Relaxed structures: R-3m Sr3V2O8(0001) on 4H SiC(11-20)

2 cells of Sr3V2O8(0001) on 1 of SiC(11-20), with [1-210] along [1-100]; the film is strained by +4.1% and −4.6% in the plane and +0.5% along its normal. The learned potential PET-MAD placed the film on the substrate, for up to three pairs of terminations. DFT then relaxed up to 6 Å on each side of the interface, with the rest of the substrate held and the rest of the film rigid, and the same atoms of each slab alone.

The interface (48 C, 48 O, 48 Si, 18 Sr and 12 V atoms), relaxed in r2SCAN+rVV10:
174
Lattice="5.3243 0 0 0 10.0628 0 0 0 51.2" pbc="T T F"
C 2.645 1.851 6.879
C 2.679 6.88 6.883
C 0.902 4.351 6.96
C 4.418 9.383 6.962
Si 2.85 0.123 7.121
Si 1.081 2.62 7.148
Si 2.468 5.153 7.124
Si 4.242 7.652 7.15
C 5.302 1.866 8.417
Si 3.545 2.509 8.37
C 3.55 4.388 8.415
Si 5.302 5.022 8.396
C 0.02 6.898 8.417
Si 1.777 7.544 8.371
C 1.769 9.423 8.414
Si 0.018 10.053 8.398
C 2.665 1.886 9.955
Si 0.885 2.518 9.985
C 0.871 4.41 9.967
Si 2.649 5.029 9.981
C 2.658 6.919 9.954
Si 4.438 7.549 9.986
C 4.45 9.441 9.97
Si 2.672 10.06 9.982
C 5.322 1.882 11.506
Si 3.547 2.513 11.499
C 3.547 4.406 11.503
Si 5.322 5.027 11.505
C 0.002 6.913 11.506
Si 1.776 7.545 11.499
C 1.777 9.437 11.503
Si 0.002 10.059 11.506
C 2.662 1.884 13.04
Si 0.887 2.515 13.04
C 0.887 4.407 13.04
Si 2.662 5.03 13.04
C 2.662 6.916 13.04
Si 4.437 7.546 13.04
C 4.437 9.438 13.04
Si 2.662 10.062 13.04
C 0 1.884 14.577
Si 3.549 2.515 14.577
C 3.549 4.407 14.577
Si 0 5.03 14.577
C 0 6.916 14.577
Si 1.775 7.546 14.577
C 1.775 9.438 14.577
Si 0 10.062 14.577
C 2.662 1.884 16.114
Si 0.887 2.515 16.114
C 0.887 4.407 16.114
Si 2.662 5.03 16.114
C 2.662 6.916 16.114
Si 4.437 7.546 16.114
C 4.437 9.438 16.114
Si 2.662 10.062 16.114
C 0 1.884 17.651
Si 3.549 2.515 17.651
C 3.549 4.407 17.651
Si 0 5.03 17.651
C 0 6.916 17.651
Si 1.775 7.546 17.651
C 1.775 9.438 17.651
Si 0 10.062 17.651
C 2.662 1.88 19.182
Si 0.889 2.515 19.186
C 0.883 4.408 19.206
Si 2.661 5.025 19.192
C 2.663 6.911 19.182
Si 4.436 7.546 19.185
C 4.441 9.439 19.206
Si 2.663 10.056 19.191
C 0.017 1.888 20.718
Si 3.566 2.517 20.695
C 3.538 4.405 20.727
C 5.308 6.919 20.717
Si 1.759 7.549 20.694
C 1.786 9.437 20.726
Si 5.317 5.03 20.76
Si 0.007 10.061 20.76
C 2.67 1.855 22.261
Si 0.912 2.51 22.274
C 0.886 4.395 22.337
Si 2.648 5.001 22.305
C 2.655 6.886 22.26
Si 4.412 7.543 22.272
C 4.438 9.427 22.336
Si 2.675 10.033 22.304
Si 3.815 2.633 23.477
Si 1.51 7.665 23.474
C 0.05 1.849 23.758
C 3.573 4.345 23.756
C 5.276 6.879 23.752
C 1.748 9.375 23.752
Si 0.074 0.043 23.858
Si 5.247 5.076 23.856
O 0.52 4.763 25.485
O 4.786 9.78 25.476
Sr 1.556 2.485 25.762
Sr 3.769 7.49 25.753
O 4.034 2.261 26.473
O 1.295 7.302 26.476
O 2.345 0.202 26.746
V 3.959 0.621 26.819
O 2.951 5.213 26.776
V 1.345 5.663 26.831
O 1.304 2.575 28.182
O 3.992 7.632 28.159
O 4.514 0.386 28.415
Sr 4.158 3.836 28.419
O 0.755 5.449 28.417
Sr 1.198 8.889 28.423
V 1.389 2.263 29.832
V 3.957 7.287 29.803
O 1.303 0.604 30.33
O 3.735 5.623 30.261
O 2.897 2.839 30.378
O 2.683 8.217 30.433
O 0.167 3.214 30.531
O 0.075 7.894 30.472
Sr 3.962 0.552 30.964
Sr 1.3 5.583 30.964
Sr 3.962 3.866 32.398
Sr 1.3 8.897 32.398
O 2.671 1.422 32.986
O 5.253 1.425 32.983
O 1.299 3.846 33.023
O 0.009 6.453 32.986
O 2.591 6.457 32.983
O 3.961 8.878 33.023
V 1.3 2.217 33.598
V 3.962 7.249 33.598
O 3.959 3.973 34.812
O 1.297 9.004 34.812
Sr 3.962 0.533 35.054
Sr 1.3 5.565 35.054
O 1.299 2.113 35.299
O 3.961 7.144 35.299
V 3.961 3.877 36.513
V 1.299 8.909 36.513
O 3.965 2.25 37.091
O 0.007 4.674 37.123
O 2.587 4.667 37.124
O 1.302 7.281 37.091
O 2.669 9.706 37.123
O 5.249 9.698 37.124
Sr 1.3 2.229 37.713
Sr 3.962 7.26 37.713
Sr 3.962 0.512 39.147
Sr 1.3 5.543 39.147
O 5.14 2.923 39.602
O 2.478 7.954 39.602
O 1.398 0.479 39.772
O 2.423 3.225 39.806
O 4.061 5.51 39.772
O 5.085 8.257 39.806
V 3.919 3.869 40.293
V 1.256 8.9 40.293
O 4.251 0.651 41.581
O 1.589 5.682 41.581
Sr 1.036 2.218 41.826
Sr 3.699 7.249 41.826
O 4.148 3.687 41.965
O 1.486 8.718 41.965
V 3.895 0.539 43.247
V 1.233 5.571 43.247
O 2.3 0.991 43.605
O 4.962 6.022 43.605
O 1.465 3.96 43.809
O 4.127 8.992 43.809
O 4.942 1.598 44.059
O 2.28 6.629 44.059
Sr 3.947 3.854 44.267
Sr 1.285 8.886 44.267

The strained slab of R-3m Sr3V2O8(0001) alone (48 O, 18 Sr and 12 V atoms), relaxed in r2SCAN+rVV10:
78
Lattice="5.3243 0 0 0 10.0628 0 0 0 32" pbc="T T F"
Sr 1.265 2.051 6.79
Sr 4.036 7.547 6.815
O 0.617 4.381 6.952
O 2.7 9.757 7.053
O 1.154 7.165 7.182
O 3.828 2.2 7.287
O 0.052 9.933 7.388
O 3.175 5.332 7.473
V 1.515 5.576 7.756
V 3.904 0.583 7.859
O 1.064 2.273 9.089
O 3.837 7.604 9.11
Sr 4.312 3.939 9.209
Sr 1.458 8.916 9.278
O 1.123 5.475 9.427
O 3.609 0.461 9.527
V 1.357 2.22 10.765
V 3.997 7.303 10.772
O 2.859 2.88 11.214
O 3.881 5.641 11.239
O 1.198 0.6 11.343
O 0.149 7.949 11.308
O 0.158 3.211 11.439
O 2.744 8.2 11.464
Sr 3.97 0.574 11.916
Sr 1.308 5.605 11.916
Sr 3.97 3.888 13.35
Sr 1.308 8.919 13.35
O 2.679 1.444 13.938
O 5.261 1.447 13.936
O 0.017 6.475 13.938
O 2.599 6.478 13.936
O 1.307 3.868 13.975
O 3.97 8.9 13.975
V 1.308 2.239 14.55
V 3.97 7.271 14.55
O 3.967 3.995 15.764
O 1.305 9.026 15.764
Sr 3.97 0.555 16.006
Sr 1.308 5.587 16.006
O 1.307 2.135 16.251
O 3.969 7.166 16.251
V 3.969 3.899 17.465
V 1.307 8.93 17.465
O 3.973 2.271 18.043
O 1.31 7.303 18.043
O 0.015 4.696 18.075
O 2.595 4.689 18.076
O 2.677 9.728 18.075
O 5.257 9.72 18.076
Sr 1.308 2.251 18.665
Sr 3.97 7.282 18.665
Sr 3.97 0.533 20.099
Sr 1.308 5.565 20.099
O 5.148 2.945 20.554
O 2.486 7.976 20.554
O 1.406 0.501 20.724
O 4.069 5.532 20.724
O 2.431 3.247 20.758
O 5.093 8.278 20.758
V 3.927 3.89 21.245
V 1.264 8.922 21.245
O 4.259 0.673 22.533
O 1.597 5.704 22.533
Sr 1.044 2.239 22.778
Sr 3.707 7.271 22.778
O 4.156 3.708 22.917
O 1.494 8.74 22.917
V 3.903 0.561 24.199
V 1.241 5.593 24.199
O 2.308 1.013 24.557
O 4.97 6.044 24.557
O 1.473 3.982 24.762
O 4.135 9.014 24.762
O 4.95 1.62 25.012
O 2.288 6.651 25.012
Sr 3.955 3.876 25.219
Sr 1.293 8.907 25.219
